Relaxed structures: YSc0.25In0.75O3/SrTiO3 on Sr0.5Pb0.5TiO3(001)

Each layer is strained to the substrate's lattice, and an alloy is one ordered cell. In a superlattice, the layers' middles were held while the interfaces relaxed.

A superlattice of the two layers (In10O72Sc3Sr11Ti11Y13), relaxed in r2SCAN:
120
Lattice="5.544 0 0 0 5.544 0 -0.0429 0.0283 48.1883" pbc="T T T"
O 3.857 0.935 0.123
O 4.655 3.817 0.125
O 0.233 0.046 1.888
Sr 0.018 2.666 2.03
O 2.545 2.81 1.989
Sr 2.752 5.451 2.033
O 4.145 1.369 3.78
O 4.188 4.15 3.776
Ti 2.765 2.685 3.885
Ti 0.01 5.459 3.887
O 1.387 1.388 4.03
O 1.386 4.173 4.027
O 5.398 0.005 5.838
O 2.919 2.782 5.846
Sr -0.002 2.744 5.861
Sr 2.776 5.515 5.862
O 1.385 1.387 7.699
O 1.387 4.159 7.699
Ti 2.772 2.772 7.789
Ti 0 5.544 7.789
O 4.157 1.385 7.879
O 4.159 4.157 7.879
Sr -0.002 2.772 9.736
O 2.645 2.772 9.736
O 0.127 5.544 9.736
Sr 2.774 5.544 9.736
O 4.157 1.385 11.594
O 4.159 4.157 11.594
Ti 2.772 2.772 11.684
Ti 0 5.544 11.684
O 1.385 1.387 11.774
O 1.387 4.159 11.774
Sr 0.002 2.772 13.631
O 2.899 2.772 13.631
Sr 2.77 5.544 13.631
O 5.417 5.544 13.631
O 1.366 4.138 15.449
O 1.398 1.368 15.466
Ti 2.753 2.776 15.583
Ti -0.005 5.54 15.587
O 4.164 1.393 15.694
O 4.141 4.165 15.681
Sr 0.002 2.755 17.451
O 2.542 2.807 17.528
O 0.207 5.53 17.524
Sr 2.736 5.543 17.46
O 4.007 1.228 19.201
O 4.332 3.997 19.229
Ti 5.447 0.125 19.497
Ti 2.842 2.922 19.495
O 1.246 1.484 19.702
O 1.625 4.368 19.788
Y 2.657 0.337 21.335
O 3.214 2.57 21.303
Sr 0.074 3.014 21.398
O 4.945 5.496 21.357
O 1.269 1.565 22.826
O 1.884 4.539 22.919
In 2.782 2.77 23.539
In 0.116 5.53 23.517
O 3.992 1.146 24.131
O 4.547 3.853 24.087
Y 2.945 5.25 25.503
O 0.827 0.367 25.579
Y 5.437 2.459 25.6
O 2.035 3.141 25.593
O 3.839 1.13 26.979
O 4.423 3.876 26.987
Sc 2.775 2.796 27.598
In 0.002 5.558 27.604
O 1.101 1.728 28.166
O 1.693 4.438 28.226
Y 2.634 0.336 29.632
O 3.527 2.442 29.603
Y 0.125 3.106 29.618
O 4.753 5.204 29.657
O 1.071 1.69 31.038
O 1.676 4.464 31.063
In 2.756 2.783 31.716
In -0.016 5.555 31.716
O 3.835 1.102 32.368
O 4.44 3.876 32.393
O 0.755 0.365 33.773
Y 5.401 2.467 33.821
O 1.994 3.128 33.824
Y 2.878 5.234 33.801
O 3.807 1.118 35.238
O 4.418 3.85 35.264
Sc 2.749 2.787 35.834
In -0.023 5.559 35.834
O 1.079 1.725 36.403
O 1.691 4.457 36.43
O 3.504 2.447 37.844
Y 0.097 3.107 37.847
Y 2.62 0.34 37.867
O 4.743 5.21 37.895
O 1.063 1.698 39.27
O 1.655 4.472 39.294
In -0.023 0.027 39.958
In 2.734 2.799 39.958
O 3.831 1.129 40.608
O 4.415 3.903 40.636
O 0.764 0.397 42.018
Y 2.89 5.257 42.048
Y 5.36 2.49 42.068
O 1.959 3.158 42.068
O 3.825 1.157 43.463
O 4.385 3.897 43.5
In 0 0.033 44.071
Sc 2.706 2.801 44.066
O 1.079 1.727 44.724
O 1.679 4.463 44.739
O 3.449 2.499 46.02
O 4.832 5.299 46.149
Y 2.629 0.349 46.181
Y 0.058 3.12 46.178
O 1.015 1.582 47.642
O 1.555 4.5 47.635
In 2.784 2.836 48.063
Ti 5.39 5.567 48.094
